Relaxed crystal structures

LiTa3O8 (P21/c), relaxed in r2SCAN:
{"group": "P2_1/c", "cell": {"a": 7.463, "b": 5.045, "c": 15.269, "beta": 107.26}, "sites": [["Li", "4e", 0.237, 0.2438, 0.0786], ["Ta", "4e", 0.0105, 0.7405, 0.1627], ["Ta", "4e", 0.2517, 0.7431, 0.4225], ["Ta", "4e", 0.498, 0.7387, 0.1666], ["O", "4e", 0.0005, 0.0634, 0.0983], ["O", "4e", 0.0854, 0.5882, 0.7844], ["O", "4e", 0.1477, 0.0652, 0.4513], ["O", "4e", 0.2345, 0.6003, 0.1545], ["O", "4e", 0.2769, 0.085, 0.8455], ["O", "4e", 0.3544, 0.6059, 0.5392], ["O", "4e", 0.4182, 0.0669, 0.2182], ["O", "4e", 0.4605, 0.5785, 0.8985]]}

KTaB2O6 (Pmn21), relaxed in r2SCAN:
{"group": "Pmn2_1", "cell": {"a": 7.429, "b": 3.91, "c": 9.285}, "sites": [["K", "2a", 0, 0.0279, 0], ["Ta", "2a", 0, 0.3125, 0.3923], ["B", "4b", 0.1661, 0.5156, 0.6808], ["O", "2a", 0, 0.5433, 0.7513], ["O", "2a", 0, 0.8414, 0.3929], ["O", "4b", 0.1833, 0.3617, 0.5509], ["O", "4b", 0.191, 0.3407, 0.2478]]}

CaAlTaO5 (C2/c), relaxed in r2SCAN:
{"group": "C2/c", "cell": {"a": 6.719, "b": 8.939, "c": 7.368, "beta": 114.4}, "sites": [["Ca", "4e", 0, 0.3325, 0.25], ["Al", "4e", 0, 0.6835, 0.25], ["Ta", "4a", 0, 0, 0], ["O", "4e", 0, 0.0744, 0.25], ["O", "8f", 0.1037, 0.2038, 0.6128], ["O", "8f", 0.1913, 0.4419, 0.9127]]}

Ba3SrTa2O9 (P-3m1), relaxed in r2SCAN:
{"group": "P-3m1", "cell": {"a": 5.962, "c": 7.571}, "sites": [["Ba", "1a", 0, 0, 0], ["Ba", "2d", "1/3", "2/3", 0.3108], ["Sr", "1b", 0, 0, 0.5], ["Ta", "2d", "1/3", "2/3", 0.8354], ["O", "3e", 0.5, 0, 0], ["O", "6i", 0.1781, 0.8219, 0.7001]]}
